Relaxed crystal structures

WAl3B8 (P6/mmm), relaxed in r2SCAN:
{"group": "P6/mmm", "cell": {"a": 6.013, "c": 3.244}, "sites": [["W", "1a", 0, 0, 0], ["Al", "3f", 0.5, 0, 0], ["B", "2d", "1/3", "2/3", 0.5], ["B", "6m", 0.1671, 0.3342, 0.5]]}

WAl3B8 (P6/mmm), relaxed in r2SCAN:
{"group": "P6/mmm", "cell": {"a": 2.98, "c": 13.304}, "sites": [["W", "1a", 0, 0, 0], ["Al", "1b", 0, 0, 0.5], ["Al", "2e", 0, 0, 0.2544], ["B", "4h", "1/3", "2/3", 0.1321], ["B", "4h", "1/3", "2/3", 0.3779]]}

WAl3B8 (R-3m), relaxed in r2SCAN:
{"group": "R-3m", "cell": {"a": 2.986, "c": 80.499}, "sites": [["W", "6c", 0, 0, 0.1433], ["Al", "6c", 0, 0, 0.0204], ["Al", "6c", 0, 0, 0.061], ["Al", "6c", 0, 0, 0.1017], ["B", "6c", 0, 0, 0.1705], ["B", "6c", 0, 0, 0.2114], ["B", "6c", 0, 0, 0.2522], ["B", "6c", 0, 0, 0.2927], ["B", "6c", 0, 0, 0.3333], ["B", "6c", 0, 0, 0.3739], ["B", "6c", 0, 0, 0.4146], ["B", "6c", 0, 0, 0.4551]]}

NbAl3B8 (P6/mmm), relaxed in PBEsol:
{"group": "P6/mmm", "cell": {"a": 6.042, "c": 3.251}, "sites": [["Nb", "1a", 0, 0, 0], ["Al", "3f", 0.5, 0, 0], ["B", "2d", "1/3", "2/3", 0.5], ["B", "6m", 0.1683, 0.3366, 0.5]]}

ReAl3B8 (R-3m), relaxed in r2SCAN:
{"group": "R-3m", "cell": {"a": 2.978, "c": 80.207}, "sites": [["Re", "6c", 0, 0, 0.1442], ["Al", "6c", 0, 0, 0.0204], ["Al", "6c", 0, 0, 0.0613], ["Al", "6c", 0, 0, 0.1023], ["B", "6c", 0, 0, 0.1712], ["B", "6c", 0, 0, 0.211], ["B", "6c", 0, 0, 0.2519], ["B", "6c", 0, 0, 0.2927], ["B", "6c", 0, 0, 0.3334], ["B", "6c", 0, 0, 0.3742], ["B", "6c", 0, 0, 0.4148], ["B", "6c", 0, 0, 0.455]]}

WAl3B8 (Fmmm), relaxed in r2SCAN:
{"group": "Fmmm", "cell": {"a": 5.989, "b": 10.285, "c": 6.624}, "sites": [["W", "4a", 0, 0, 0], ["Al", "4b", 0, 0, 0.5], ["Al", "8e", 0.25, 0.25, 0], ["B", "16m", 0, 0.1662, 0.2591], ["B", "16k", 0.25, 0.0833, 0.25]]}

WAl3B8 (Cmmm), relaxed in r2SCAN:
{"group": "Cmmm", "cell": {"a": 10.294, "b": 6.7, "c": 2.969}, "sites": [["W", "2a", 0, 0, 0], ["Al", "2b", 0.5, 0, 0], ["Al", "4h", 0.2438, 0, 0.5], ["B", "8q", 0.0824, 0.2587, 0.5], ["B", "8p", 0.1665, 0.2552, 0]]}

MoAl3B8 (Fmmm), relaxed in r2SCAN:
{"group": "Fmmm", "cell": {"a": 5.983, "b": 10.287, "c": 6.634}, "sites": [["Mo", "4a", 0, 0, 0], ["Al", "4b", 0, 0, 0.5], ["Al", "8e", 0.25, 0.25, 0], ["B", "16m", 0, 0.1663, 0.2579], ["B", "16k", 0.25, 0.0831, 0.25]]}

TcAl3B8 (Fmmm), relaxed in r2SCAN:
{"group": "Fmmm", "cell": {"a": 5.962, "b": 10.271, "c": 6.593}, "sites": [["Tc", "4a", 0, 0, 0], ["Al", "4b", 0, 0, 0.5], ["Al", "8e", 0.25, 0.25, 0], ["B", "16m", 0, 0.1656, 0.2605], ["B", "16k", 0.25, 0.0822, 0.25]]}

MoAl3B8 (R-3m), relaxed in r2SCAN:
{"group": "R-3m", "cell": {"a": 2.989, "c": 80.272}, "sites": [["Mo", "6c", 0, 0, 0.1432], ["Al", "6c", 0, 0, 0.0204], ["Al", "6c", 0, 0, 0.0611], ["Al", "6c", 0, 0, 0.102], ["B", "6c", 0, 0, 0.1705], ["B", "6c", 0, 0, 0.2113], ["B", "6c", 0, 0, 0.2521], ["B", "6c", 0, 0, 0.2927], ["B", "6c", 0, 0, 0.3333], ["B", "6c", 0, 0, 0.374], ["B", "6c", 0, 0, 0.4147], ["B", "6c", 0, 0, 0.4552]]}

MoAl3B8 (Cmmm), relaxed in r2SCAN:
{"group": "Cmmm", "cell": {"a": 5.966, "b": 6.648, "c": 5.146}, "sites": [["Mo", "2a", 0, 0, 0], ["Al", "2b", 0.5, 0, 0], ["Al", "4h", 0.2436, 0, 0.5], ["B", "8m", 0.25, 0.25, 0.1662], ["B", "8n", 0, 0.2577, 0.3316]]}
